Relaxed structures from a DFT study of interstitial Ti inside the layer in free-standing monolayer 2H-MoS2

They can include metastable forms and reference structures, such as a clean host or a free molecule. Learned potentials proposed many of the starting structures, and made any amorphous part.

A slab (Mo36S72Ti, charge +2, net moment 2 μB), relaxed in r2SCAN+rVV10:
109
Lattice="19.0338 0 0 -9.5169 16.4837 0 0 0 19" pbc="T T F"
S 0.001 2.193 7.789
S -7.617 15.388 7.788
S 7.619 15.388 7.789
S 3.188 1.841 7.947
S 6.361 1.846 7.92
S 9.518 1.841 7.919
S 12.674 1.846 7.92
S 15.847 1.841 7.947
S 4.779 4.586 7.921
S 7.938 4.584 7.92
S 11.097 4.584 7.92
S 14.256 4.586 7.92
S -1.623 4.652 7.93
S 1.625 4.653 7.93
S -3.181 7.346 7.914
S 3.182 7.346 7.914
S 6.352 7.323 7.919
S 9.517 7.319 7.92
S 12.683 7.323 7.919
S 0.001 7.351 7.913
S -4.746 10.057 7.914
S -1.582 10.076 7.914
S 1.584 10.076 7.914
S 4.748 10.057 7.914
S 7.935 10.054 7.921
S 11.1 10.054 7.92
S -6.3 12.752 7.93
S -3.151 12.81 7.912
S 0.001 12.818 7.914
S 3.153 12.81 7.913
S 6.301 12.752 7.93
S 9.517 12.804 7.947
S -4.676 15.565 7.93
S -1.564 15.568 7.914
S 1.566 15.568 7.914
S 4.677 15.565 7.93
Mo 0.002 0.001 8.308
Mo 6.391 0.011 9.478
Mo 9.518 0.006 9.477
Mo 12.644 0.011 9.479
Mo -1.6 2.821 9.488
Mo 1.601 2.822 9.488
Mo 4.777 2.758 9.484
Mo 7.939 2.757 9.48
Mo 11.096 2.757 9.48
Mo 14.258 2.758 9.484
Mo 0.001 5.541 9.479
Mo 3.204 5.53 9.479
Mo 6.357 5.498 9.48
Mo 9.518 5.495 9.48
Mo 12.678 5.498 9.48
Mo 15.831 5.53 9.479
Mo 4.764 8.24 9.477
Mo 7.935 8.232 9.48
Mo 11.1 8.232 9.48
Mo 14.271 8.24 9.477
Mo -1.587 8.253 9.475
Mo 1.589 8.253 9.475
Mo 6.331 10.946 9.479
Mo 12.704 10.946 9.478
Mo -3.164 10.983 9.475
Mo 0.001 10.99 9.474
Mo 3.165 10.983 9.476
Mo 9.518 10.97 9.484
Mo -7.874 13.689 9.488
Mo -4.718 13.714 9.479
Mo -1.576 13.734 9.475
Mo 1.577 13.734 9.475
Mo 4.72 13.714 9.479
Mo 7.875 13.688 9.489
Mo -6.274 16.46 9.488
Mo 6.275 16.46 9.488
Ti 0.002 0.001 10.753
S 3.189 1.842 11.028
S 6.364 1.844 11.042
S 9.518 1.838 11.039
S 12.671 1.844 11.042
S 15.846 1.842 11.028
S 4.778 4.59 11.042
S 7.938 4.584 11.041
S 11.097 4.584 11.041
S 14.257 4.59 11.042
S -1.624 4.661 11.031
S 1.625 4.661 11.031
S -3.18 7.348 11.04
S 3.181 7.348 11.04
S 6.35 7.324 11.039
S 9.518 7.319 11.041
S 12.685 7.324 11.039
S 0.001 7.354 11.04
S -4.743 10.056 11.039
S -1.581 10.077 11.035
S 1.583 10.077 11.036
S 4.745 10.056 11.04
S 7.932 10.053 11.042
S 11.103 10.053 11.042
S -6.293 12.748 11.03
S 6.295 12.748 11.031
S -3.148 12.808 11.04
S 0.001 12.817 11.035
S 3.149 12.808 11.04
S 9.518 12.802 11.028
S -4.669 15.562 11.03
S -1.563 15.565 11.04
S 1.564 15.565 11.04
S 4.67 15.562 11.031
S 0.001 2.212 11.212
S -7.601 15.379 11.212
S 7.603 15.379 11.212

A slab (Mo36S72Ti, charge +2), relaxed in r2SCAN+rVV10:
109
Lattice="19.0338 0 0 -9.5169 16.4837 0 0 0 19" pbc="T T F"
S 7.674 15.334 7.445
S -0.041 2.26 7.477
S 15.725 1.91 7.617
S 12.577 1.849 7.739
S 14.175 4.651 7.706
S -1.662 4.751 7.673
S -3.209 7.41 7.732
S 4.676 15.566 7.723
S 9.441 1.842 7.845
S 1.631 4.642 7.794
S 11.013 4.601 7.8
S 0.022 7.38 7.764
S 12.625 7.365 7.789
S -4.763 10.103 7.81
S -1.561 10.101 7.789
S 1.623 10.08 7.816
S 6.346 12.746 7.829
S 0.027 12.824 7.817
S 3.191 12.809 7.808
S 1.563 15.566 7.794
S 6.281 1.829 7.945
S 4.743 4.488 7.932
S 7.868 4.563 7.893
S 3.204 7.318 7.857
S 6.329 7.29 7.896
S 9.467 7.327 7.858
S 4.781 10.05 7.86
S 7.943 10.062 7.888
S 11.084 10.087 7.87
S -3.137 12.815 7.862
S 9.613 12.833 7.938
S -4.681 15.516 7.949
S -1.565 15.567 7.865
S -6.335 12.849 7.986
S 3.145 1.675 8.055
S -7.931 15.64 8.425
Ti 18.53 0.32 8.472
Mo 15.813 0.081 9.175
Mo 14.193 2.795 9.238
Mo 17.285 2.888 9.157
Mo 12.671 0.023 9.314
Mo -0.029 5.547 9.301
Mo 12.632 5.519 9.321
Mo 15.788 5.569 9.256
Mo -1.591 8.258 9.318
Mo 14.255 8.254 9.332
Mo 7.947 13.728 9.329
Mo 4.776 13.761 9.34
Mo 9.546 0.003 9.394
Mo 11.056 2.766 9.353
Mo 1.469 2.862 9.387
Mo 3.158 5.491 9.424
Mo 9.477 5.495 9.412
Mo 4.758 8.238 9.436
Mo 7.913 8.228 9.441
Mo 11.075 8.24 9.398
Mo 1.59 8.252 9.371
Mo -6.316 10.939 9.427
Mo -3.137 10.964 9.379
Mo 0.031 10.988 9.366
Mo 3.194 10.994 9.39
Mo 6.348 10.978 9.426
Mo -1.53 13.717 9.409
Mo 1.618 13.743 9.366
Mo 4.704 2.691 9.531
Mo 7.9 2.743 9.461
Mo 6.31 5.469 9.473
Mo 9.52 10.984 9.46
Mo -4.648 13.678 9.504
Mo -3.096 16.462 9.482
Mo -7.855 13.651 9.675
Mo -6.079 16.291 9.694
Mo 0.902 0.21 10.535
S 8.129 15.753 10.608
S 15.788 1.895 10.748
S 14.236 4.601 10.828
S -1.691 4.653 10.796
S 4.813 15.641 10.836
S 12.682 1.863 10.859
S -0.225 2.184 10.897
S 11.097 4.585 10.922
S 1.507 4.659 10.938
S -3.192 7.335 10.863
S -0.033 7.338 10.888
S 12.685 7.315 10.907
S -4.711 10.012 10.94
S -1.55 10.042 10.913
S 1.598 10.075 10.936
S 0.067 12.804 10.94
S 3.212 12.851 10.923
S 6.358 12.879 10.917
S 1.643 15.579 10.921
S 9.539 1.833 10.961
S 4.702 4.557 11.033
S 7.924 4.579 11.01
S 3.144 7.337 10.969
S 6.324 7.32 11.01
S 9.511 7.315 10.979
S 11.112 10.033 10.987
S 4.751 10.087 10.982
S 7.918 10.06 11.001
S -3.047 12.731 10.994
S 9.443 12.799 11.047
S -1.468 15.54 10.987
S 2.879 1.725 11.117
S 6.347 1.819 11.05
S -6.189 12.63 11.067
S -4.449 15.443 11.146
S -7.331 15.121 11.555

A slab (Mo36S72Ti, charge +2, net moment 4 μB), relaxed in r2SCAN+rVV10:
109
Lattice="19.0338 0 0 -9.5169 16.4837 0 0 0 19" pbc="T T F"
S 0.001 2.174 7.757
S -7.632 15.395 7.757
S 7.635 15.396 7.757
S 3.182 1.836 7.949
S 6.355 1.84 7.919
S 9.518 1.837 7.92
S 12.682 1.84 7.919
S 15.855 1.836 7.949
S -1.614 4.636 7.926
S 1.617 4.636 7.926
S 4.772 4.581 7.919
S 7.936 4.58 7.92
S 11.101 4.58 7.92
S 14.264 4.581 7.919
S -3.178 7.34 7.913
S 0.002 7.344 7.912
S 3.181 7.34 7.913
S 6.352 7.322 7.92
S 9.518 7.321 7.92
S 12.685 7.322 7.92
S -4.748 10.059 7.912
S -1.582 10.074 7.912
S 1.586 10.074 7.912
S 4.751 10.059 7.913
S 7.936 10.06 7.919
S 11.101 10.06 7.919
S -6.308 12.766 7.926
S -3.155 12.811 7.912
S 0.002 12.817 7.912
S 3.158 12.811 7.912
S 6.311 12.766 7.926
S 9.518 12.81 7.949
S -4.692 15.564 7.926
S -1.569 15.566 7.912
S 1.572 15.566 7.913
S 4.695 15.564 7.926
Mo 0.002 -0.001 8.349
Mo 6.383 0.005 9.474
Mo 9.518 0.002 9.472
Mo 12.654 0.005 9.474
Mo -1.598 2.811 9.488
Mo 1.601 2.811 9.488
Mo 4.774 2.754 9.481
Mo 7.937 2.752 9.475
Mo 11.1 2.752 9.475
Mo 14.263 2.754 9.481
Mo 0.002 5.533 9.475
Mo 3.197 5.523 9.474
Mo 6.354 5.495 9.475
Mo 9.518 5.494 9.475
Mo 12.683 5.495 9.475
Mo 15.84 5.523 9.474
Mo -1.586 8.25 9.47
Mo 1.589 8.25 9.47
Mo 4.763 8.24 9.472
Mo 7.935 8.234 9.475
Mo 11.102 8.234 9.475
Mo 14.274 8.24 9.472
Mo -3.164 10.983 9.47
Mo 0.002 10.988 9.468
Mo 3.167 10.983 9.47
Mo 6.332 10.954 9.474
Mo 9.518 10.973 9.481
Mo 12.705 10.954 9.474
Mo -7.88 13.692 9.487
Mo -4.723 13.716 9.475
Mo -1.576 13.732 9.47
Mo 1.579 13.732 9.47
Mo 4.726 13.716 9.475
Mo 7.883 13.692 9.488
Mo -6.281 16.462 9.487
Mo 6.284 16.462 9.488
Ti 0.002 0 10.766
S 3.184 1.837 11.023
S 6.359 1.837 11.034
S 9.518 1.834 11.029
S 12.678 1.837 11.034
S 15.852 1.837 11.024
S -1.616 4.648 11.028
S 1.619 4.648 11.028
S 4.772 4.586 11.034
S 7.937 4.58 11.031
S 11.1 4.581 11.031
S 14.265 4.586 11.034
S -3.176 7.343 11.03
S 0.002 7.349 11.031
S 3.179 7.343 11.03
S 6.349 7.324 11.029
S 9.518 7.32 11.031
S 12.688 7.324 11.029
S -4.744 10.059 11.03
S -1.581 10.075 11.026
S 1.584 10.075 11.026
S 4.747 10.059 11.03
S 7.932 10.058 11.034
S 11.105 10.058 11.034
S -6.298 12.758 11.027
S -3.15 12.808 11.03
S 0.001 12.816 11.026
S 3.153 12.808 11.031
S 6.302 12.758 11.028
S 9.519 12.808 11.023
S -4.681 15.56 11.027
S -1.566 15.563 11.03
S 1.569 15.563 11.03
S 4.684 15.56 11.028
S 0.002 2.208 11.243
S -7.602 15.379 11.243
S 7.606 15.379 11.243

A slab (Mo36S72Ti, net moment 2 μB), relaxed in r2SCAN+rVV10:
109
Lattice="19.0338 0 0 -9.5169 16.4837 0 0 0 19" pbc="T T F"
S 0 2.154 7.724
S -7.651 15.406 7.724
S 7.652 15.406 7.724
S 3.179 1.834 7.945
S 6.352 1.838 7.91
S 9.517 1.835 7.908
S 12.682 1.838 7.91
S 15.856 1.835 7.945
S -1.61 4.623 7.921
S 1.61 4.623 7.921
S 4.769 4.581 7.91
S 7.934 4.58 7.908
S 11.1 4.58 7.908
S 14.266 4.581 7.91
S -3.176 7.339 7.902
S 0 7.342 7.9
S 3.177 7.339 7.901
S 6.348 7.323 7.908
S 9.517 7.322 7.908
S 12.686 7.323 7.908
S -4.748 10.063 7.902
S -1.583 10.075 7.899
S 1.584 10.075 7.899
S 4.749 10.063 7.901
S 7.934 10.063 7.91
S 11.101 10.063 7.91
S -6.317 12.777 7.921
S -3.158 12.812 7.9
S 0 12.817 7.899
S 3.158 12.812 7.9
S 6.318 12.777 7.921
S 9.517 12.813 7.945
S -4.707 15.566 7.921
S -1.572 15.564 7.901
S 1.573 15.564 7.901
S 4.708 15.566 7.921
Mo 0.001 0 8.402
Mo 6.379 0.002 9.465
Mo 9.517 -0.001 9.461
Mo 12.656 0.002 9.465
Mo -1.601 2.801 9.485
Mo 1.601 2.801 9.485
Mo 4.772 2.754 9.473
Mo 7.936 2.751 9.466
Mo 11.098 2.751 9.466
Mo 14.263 2.754 9.473
Mo 0 5.531 9.468
Mo 3.191 5.522 9.465
Mo 6.351 5.496 9.466
Mo 9.517 5.494 9.465
Mo 12.683 5.496 9.466
Mo 15.843 5.522 9.465
Mo -4.758 8.242 9.462
Mo 4.758 8.242 9.462
Mo 7.933 8.235 9.466
Mo 11.102 8.235 9.466
Mo -1.585 8.251 9.46
Mo 1.586 8.251 9.46
Mo -3.163 10.984 9.46
Mo 0 10.989 9.458
Mo 3.164 10.984 9.46
Mo 6.33 10.958 9.465
Mo 9.517 10.974 9.473
Mo 12.705 10.958 9.465
Mo -7.891 13.696 9.485
Mo -4.726 13.717 9.468
Mo -1.577 13.73 9.46
Mo 1.578 13.731 9.46
Mo 4.727 13.717 9.468
Mo 7.892 13.696 9.485
Mo -6.29 16.468 9.485
Mo 6.291 16.469 9.484
Ti 0.001 0 10.786
S 3.184 1.838 11.017
S 6.359 1.836 11.026
S 9.517 1.832 11.02
S 12.676 1.836 11.026
S 15.85 1.838 11.017
S -1.614 4.642 11.02
S 1.615 4.642 11.02
S 4.77 4.588 11.026
S 7.935 4.58 11.023
S 11.099 4.58 11.023
S 14.265 4.588 11.026
S -3.175 7.344 11.022
S 3.176 7.344 11.022
S 6.346 7.325 11.02
S 9.517 7.321 11.023
S 12.689 7.325 11.02
S 0 7.35 11.024
S -4.744 10.061 11.022
S -1.581 10.076 11.018
S 1.582 10.076 11.018
S 4.744 10.061 11.022
S 7.928 10.058 11.026
S 11.106 10.058 11.026
S -6.304 12.764 11.021
S -3.151 12.808 11.024
S 0 12.815 11.018
S 3.151 12.808 11.024
S 6.304 12.764 11.02
S 9.517 12.806 11.017
S -4.689 15.56 11.02
S -1.568 15.561 11.022
S 1.569 15.561 11.022
S 4.69 15.56 11.02
S 0 2.208 11.276
S -7.604 15.379 11.276
S 7.605 15.379 11.276

A slab (Mo36S72Ti), relaxed in r2SCAN+rVV10:
109
Lattice="19.0338 0 0 -9.5169 16.4837 0 0 0 19" pbc="T T F"
S -0.064 2.389 7.612
S -7.48 15.232 7.612
S 3.104 1.791 7.935
S 6.345 1.823 7.965
S 9.519 1.828 8.01
S 12.68 1.834 8.037
S 15.826 1.833 8.049
S 4.752 4.582 7.965
S 7.929 4.577 8
S 11.095 4.578 8.027
S 14.252 4.594 8.036
S -1.652 4.686 8.016
S 1.594 4.717 7.953
S 6.344 7.329 8.01
S 9.513 7.318 8.027
S 12.685 7.323 8.042
S -3.184 7.358 8.034
S -0.008 7.386 8.007
S 3.179 7.371 8.002
S -4.736 10.046 8.034
S 11.105 10.044 8.036
S -1.57 10.082 8.032
S 1.599 10.097 8.026
S 4.765 10.087 8.026
S 7.929 10.062 8.037
S -6.284 12.709 8.016
S -3.123 12.782 8.007
S 0.028 12.819 8.026
S 3.194 12.833 8.043
S 9.501 12.788 8.05
S -4.634 15.504 7.953
S -1.544 15.55 8.002
S 1.602 15.565 8.026
Mo 0.408 0.235 8.066
S 6.36 12.825 8.066
S 4.771 15.578 8.066
S 7.955 15.581 8.176
Mo 1.488 2.854 9.439
Mo -6.3 16.344 9.439
Mo 4.725 2.727 9.489
Mo 7.911 2.74 9.546
Mo -1.616 2.811 9.536
Mo 3.18 5.522 9.533
Mo 6.329 5.48 9.546
Mo -0.003 5.561 9.549
Mo -7.89 13.678 9.536
Mo -4.701 13.7 9.549
Mo -3.144 16.475 9.533
Mo 9.525 -0.001 9.57
Mo 12.678 0.003 9.596
Mo 11.086 2.749 9.582
Mo 14.257 2.767 9.594
Mo 9.502 5.485 9.575
Mo 12.671 5.495 9.594
Mo 15.83 5.541 9.59
Mo -4.758 8.241 9.602
Mo 4.762 8.248 9.57
Mo 7.924 8.225 9.582
Mo 11.095 8.225 9.594
Mo -1.584 8.262 9.59
Mo 1.589 8.265 9.573
Mo 12.714 10.938 9.59
Mo -3.152 10.98 9.59
Mo 0.016 10.997 9.589
Mo 3.182 10.995 9.591
Mo 6.342 10.977 9.596
Mo 9.525 10.962 9.594
Mo -1.563 13.726 9.573
Mo 1.597 13.741 9.591
Mo 4.766 13.74 9.615
Mo 15.823 0.037 9.658
Mo 7.944 13.683 9.658
Ti 0.009 0.004 10.34
S 3.085 1.78 10.953
S 6.293 1.831 11.076
S 9.486 1.833 11.122
S 12.668 1.843 11.146
S 15.862 1.894 11.145
S 4.733 4.533 11.076
S -1.602 4.63 11.102
S 1.596 4.613 11.069
S 7.901 4.561 11.111
S 11.077 4.574 11.141
S 0.009 7.35 11.137
S 3.178 7.327 11.117
S 6.331 7.297 11.122
S 9.5 7.305 11.142
S 7.931 10.048 11.146
S 1.598 10.079 11.145
S 4.759 10.06 11.145
S -6.307 12.78 11.102
S -3.146 12.815 11.137
S 0.012 12.826 11.145
S 9.572 12.788 11.145
S -4.724 15.558 11.069
S -1.582 15.571 11.117
S 1.575 15.574 11.145
S -0.002 2.113 11.228
S 14.256 4.594 11.153
S -3.17 7.347 11.159
S 12.679 7.319 11.154
S 11.108 10.048 11.153
S -4.738 10.063 11.159
S -1.568 10.083 11.151
S 3.173 12.82 11.155
S 6.333 12.779 11.174
S -7.687 15.424 11.228
S 4.717 15.578 11.174
S 7.737 15.455 11.388

A slab (Mo36S72Ti, charge +1, net moment 3 μB), relaxed in r2SCAN+rVV10:
109
Lattice="19.0338 0 0 -9.5169 16.4837 0 0 0 19" pbc="T T F"
S 0.002 2.178 7.758
S -7.628 15.394 7.758
S 7.633 15.394 7.758
S 6.358 1.841 7.92
S 9.519 1.837 7.919
S 12.679 1.841 7.92
S -1.615 4.64 7.928
S 1.619 4.64 7.928
S 4.775 4.583 7.92
S 7.938 4.581 7.919
S 11.1 4.581 7.919
S 14.262 4.583 7.92
S -3.177 7.342 7.912
S 0.002 7.347 7.911
S 3.181 7.342 7.912
S 6.352 7.322 7.919
S 9.519 7.32 7.919
S 12.686 7.322 7.919
S -4.746 10.059 7.912
S -1.581 10.075 7.912
S 1.585 10.075 7.912
S 4.749 10.059 7.912
S 7.936 10.057 7.92
S 11.102 10.057 7.92
S -6.305 12.763 7.928
S -3.152 12.809 7.911
S 0.002 12.817 7.912
S 3.156 12.809 7.911
S 6.308 12.763 7.928
S -4.688 15.563 7.928
S -1.566 15.565 7.912
S 1.57 15.565 7.912
S 4.692 15.563 7.928
S 3.185 1.838 7.95
S 15.852 1.838 7.95
S 9.519 12.807 7.95
Mo 0.002 0 8.338
Mo 6.387 0.005 9.476
Mo 9.519 0.002 9.474
Mo 12.651 0.005 9.476
Mo -1.598 2.813 9.489
Mo 1.601 2.813 9.488
Mo 4.776 2.756 9.483
Mo 7.939 2.753 9.478
Mo 11.099 2.753 9.478
Mo 14.262 2.756 9.483
Mo 0.002 5.537 9.477
Mo 3.199 5.526 9.476
Mo 6.355 5.496 9.478
Mo 9.519 5.494 9.478
Mo 12.682 5.496 9.478
Mo 15.839 5.526 9.476
Mo -4.758 8.24 9.474
Mo 4.762 8.24 9.474
Mo 7.935 8.233 9.478
Mo 11.102 8.233 9.478
Mo -1.585 8.252 9.472
Mo 1.589 8.252 9.472
Mo -3.162 10.983 9.472
Mo 0.002 10.989 9.471
Mo 3.166 10.983 9.472
Mo 6.331 10.951 9.476
Mo 9.519 10.971 9.483
Mo 12.706 10.951 9.476
Mo -7.878 13.691 9.489
Mo -4.72 13.715 9.477
Mo -1.575 13.731 9.472
Mo 1.579 13.731 9.472
Mo 4.724 13.715 9.477
Mo 7.882 13.691 9.489
Mo -6.278 16.462 9.488
Mo 6.282 16.462 9.489
Ti 0.002 0 10.751
S 3.187 1.838 11.025
S 6.362 1.839 11.038
S 9.519 1.834 11.034
S 12.676 1.839 11.038
S 15.851 1.838 11.025
S 4.775 4.588 11.038
S 7.938 4.581 11.037
S 11.1 4.581 11.037
S 14.263 4.588 11.038
S -1.617 4.651 11.029
S 1.621 4.651 11.029
S -3.176 7.346 11.035
S 3.18 7.346 11.035
S 6.349 7.324 11.034
S 9.519 7.319 11.037
S 12.688 7.324 11.034
S 0.002 7.352 11.036
S -4.742 10.058 11.035
S -1.58 10.075 11.032
S 1.584 10.075 11.032
S 4.746 10.058 11.035
S 7.932 10.056 11.038
S 11.106 10.056 11.038
S -6.296 12.756 11.029
S -3.147 12.807 11.036
S 0.002 12.815 11.032
S 3.151 12.807 11.036
S 6.3 12.756 11.029
S 9.519 12.805 11.025
S -4.677 15.559 11.029
S -1.564 15.562 11.035
S 1.568 15.562 11.035
S 4.681 15.559 11.029
S 0.002 2.206 11.242
S -7.604 15.38 11.242
S 7.609 15.38 11.242

A slab (Mo36S72Ti, charge +1, net moment 1 μB), relaxed in r2SCAN+rVV10:
109
Lattice="19.0338 0 0 -9.5169 16.4837 0 0 0 19" pbc="T T F"
S 0.002 2.176 7.759
S -7.63 15.396 7.758
S 7.637 15.397 7.76
S 3.186 1.839 7.945
S 6.359 1.843 7.914
S 9.519 1.838 7.913
S 12.68 1.843 7.915
S 15.852 1.839 7.945
S -1.615 4.639 7.925
S 1.62 4.639 7.925
S 4.776 4.585 7.915
S 7.939 4.582 7.913
S 11.1 4.582 7.913
S 14.263 4.585 7.915
S -3.177 7.343 7.907
S 0.003 7.347 7.906
S 3.182 7.343 7.907
S 6.353 7.324 7.913
S 9.519 7.321 7.913
S 12.686 7.324 7.913
S -4.745 10.06 7.907
S -1.581 10.076 7.906
S 1.586 10.076 7.906
S 4.751 10.06 7.907
S 7.936 10.058 7.915
S 11.103 10.058 7.915
S -6.306 12.764 7.925
S -3.153 12.811 7.906
S 0.003 12.818 7.906
S 3.158 12.812 7.906
S 6.312 12.764 7.925
S 9.519 12.808 7.945
S -4.689 15.566 7.925
S -1.566 15.566 7.907
S 1.571 15.566 7.907
S 4.694 15.566 7.925
Mo 0.004 0.001 8.361
Mo 6.388 0.007 9.471
Mo 9.52 0.003 9.469
Mo 12.651 0.007 9.471
Mo -1.6 2.812 9.486
Mo 1.604 2.812 9.486
Mo 4.777 2.757 9.477
Mo 7.94 2.755 9.472
Mo 11.099 2.755 9.472
Mo 14.262 2.757 9.478
Mo 0.003 5.537 9.473
Mo 3.2 5.527 9.471
Mo 6.356 5.497 9.472
Mo 9.519 5.495 9.472
Mo 12.683 5.497 9.472
Mo 15.839 5.527 9.471
Mo -4.758 8.241 9.469
Mo 4.763 8.241 9.469
Mo 7.936 8.233 9.472
Mo 11.103 8.233 9.472
Mo -1.584 8.253 9.467
Mo 1.59 8.253 9.467
Mo -3.161 10.984 9.467
Mo 0.003 10.99 9.465
Mo 3.167 10.984 9.467
Mo 6.332 10.952 9.472
Mo 9.52 10.971 9.478
Mo 12.707 10.952 9.471
Mo -7.88 13.691 9.486
Mo -4.72 13.716 9.473
Mo -1.574 13.733 9.467
Mo 1.58 13.733 9.467
Mo 4.726 13.717 9.474
Mo 7.886 13.691 9.487
Mo -6.279 16.466 9.486
Mo 6.284 16.466 9.486
Ti 0.004 0.001 10.765
S 3.19 1.841 11.022
S 6.364 1.84 11.033
S 9.519 1.836 11.029
S 12.675 1.841 11.033
S 15.848 1.842 11.023
S 4.776 4.59 11.033
S 7.939 4.583 11.031
S 11.1 4.583 11.031
S 14.262 4.59 11.033
S -1.618 4.652 11.025
S 1.623 4.652 11.025
S -3.175 7.347 11.03
S 3.181 7.347 11.03
S 6.35 7.325 11.029
S 9.519 7.32 11.031
S 12.689 7.325 11.029
S 0.003 7.353 11.031
S -4.741 10.059 11.03
S -1.579 10.077 11.026
S 1.584 10.077 11.026
S 4.746 10.059 11.03
S 7.932 10.055 11.033
S 11.107 10.055 11.033
S -6.296 12.755 11.025
S -3.147 12.808 11.031
S 0.003 12.816 11.026
S 3.152 12.808 11.031
S 6.301 12.756 11.026
S 9.52 12.803 11.023
S -4.676 15.562 11.025
S -1.563 15.563 11.03
S 1.568 15.563 11.03
S 4.681 15.562 11.025
S 0.002 2.211 11.242
S -7.6 15.379 11.242
S 7.607 15.38 11.241

A slab (Mo36S72Ti, charge +2, net moment 2 μB), relaxed in HSE06:
109
Lattice="18.902 0 0 -9.451 16.3696 0 0 0 19" pbc="T T F"
S 0.001 2.189 7.796
S -7.553 15.274 7.795
S 7.556 15.274 7.797
S 6.317 1.831 7.924
S 9.452 1.826 7.923
S 12.586 1.831 7.924
S -1.612 4.619 7.935
S 1.614 4.619 7.935
S 4.746 4.554 7.924
S 7.883 4.55 7.923
S 11.02 4.55 7.923
S 14.158 4.554 7.924
S -3.158 7.294 7.917
S 0.001 7.298 7.916
S 3.16 7.294 7.918
S 6.308 7.271 7.923
S 9.452 7.267 7.923
S 12.596 7.271 7.923
S -4.713 9.986 7.917
S -1.571 10.005 7.917
S 1.573 10.005 7.917
S 4.715 9.986 7.918
S 7.88 9.983 7.924
S 11.024 9.983 7.924
S -6.256 12.662 7.935
S -3.129 12.72 7.916
S 0.001 12.728 7.917
S 3.131 12.72 7.916
S 6.258 12.662 7.935
S -4.643 15.457 7.935
S -1.553 15.458 7.918
S 1.555 15.458 7.917
S 4.645 15.457 7.935
S 3.168 1.828 7.951
S 15.735 1.828 7.951
S 9.452 12.711 7.951
Mo 0.002 -0.001 8.312
Mo 6.347 0.008 9.475
Mo 9.452 0.003 9.473
Mo 12.557 0.008 9.475
Mo 4.744 2.738 9.48
Mo 7.884 2.736 9.475
Mo 11.019 2.736 9.475
Mo 14.16 2.738 9.479
Mo -1.589 2.8 9.485
Mo 1.591 2.8 9.485
Mo 0.001 5.502 9.475
Mo 3.182 5.491 9.475
Mo 6.313 5.458 9.475
Mo 9.452 5.456 9.475
Mo 12.591 5.458 9.475
Mo 15.722 5.491 9.475
Mo -1.576 8.195 9.471
Mo 1.578 8.195 9.471
Mo 4.73 8.182 9.473
Mo 7.88 8.173 9.475
Mo 11.024 8.173 9.475
Mo 14.174 8.182 9.472
Mo -3.141 10.906 9.471
Mo 0.001 10.913 9.469
Mo 3.143 10.906 9.471
Mo 6.286 10.869 9.475
Mo 9.452 10.892 9.479
Mo 12.618 10.869 9.475
Mo -7.82 13.592 9.484
Mo -4.685 13.618 9.475
Mo -1.565 13.637 9.471
Mo 1.567 13.637 9.471
Mo 4.687 13.618 9.476
Mo 7.821 13.592 9.485
Mo -6.23 16.345 9.485
Mo 6.232 16.346 9.485
Ti 0.002 0 10.769
S 3.171 1.829 11.016
S 6.321 1.829 11.029
S 9.452 1.823 11.026
S 12.583 1.829 11.029
S 15.733 1.83 11.016
S -1.613 4.628 11.019
S 1.615 4.628 11.019
S 4.746 4.558 11.029
S 7.884 4.551 11.028
S 11.02 4.551 11.028
S 14.158 4.558 11.029
S -3.157 7.297 11.027
S 0.001 7.303 11.028
S 3.159 7.297 11.027
S 6.306 7.272 11.026
S 9.452 7.267 11.028
S 12.598 7.272 11.025
S -4.709 9.985 11.027
S -1.57 10.006 11.023
S 1.572 10.006 11.023
S 4.711 9.985 11.027
S 7.877 9.981 11.029
S 11.027 9.981 11.029
S -6.249 12.657 11.019
S -3.125 12.717 11.028
S 0.001 12.726 11.023
S 3.127 12.717 11.028
S 6.251 12.657 11.019
S 9.452 12.709 11.016
S -4.635 15.452 11.019
S -1.551 15.455 11.027
S 1.553 15.455 11.027
S 4.637 15.453 11.019
S 0.001 2.206 11.205
S -7.539 15.265 11.205
S 7.542 15.266 11.205
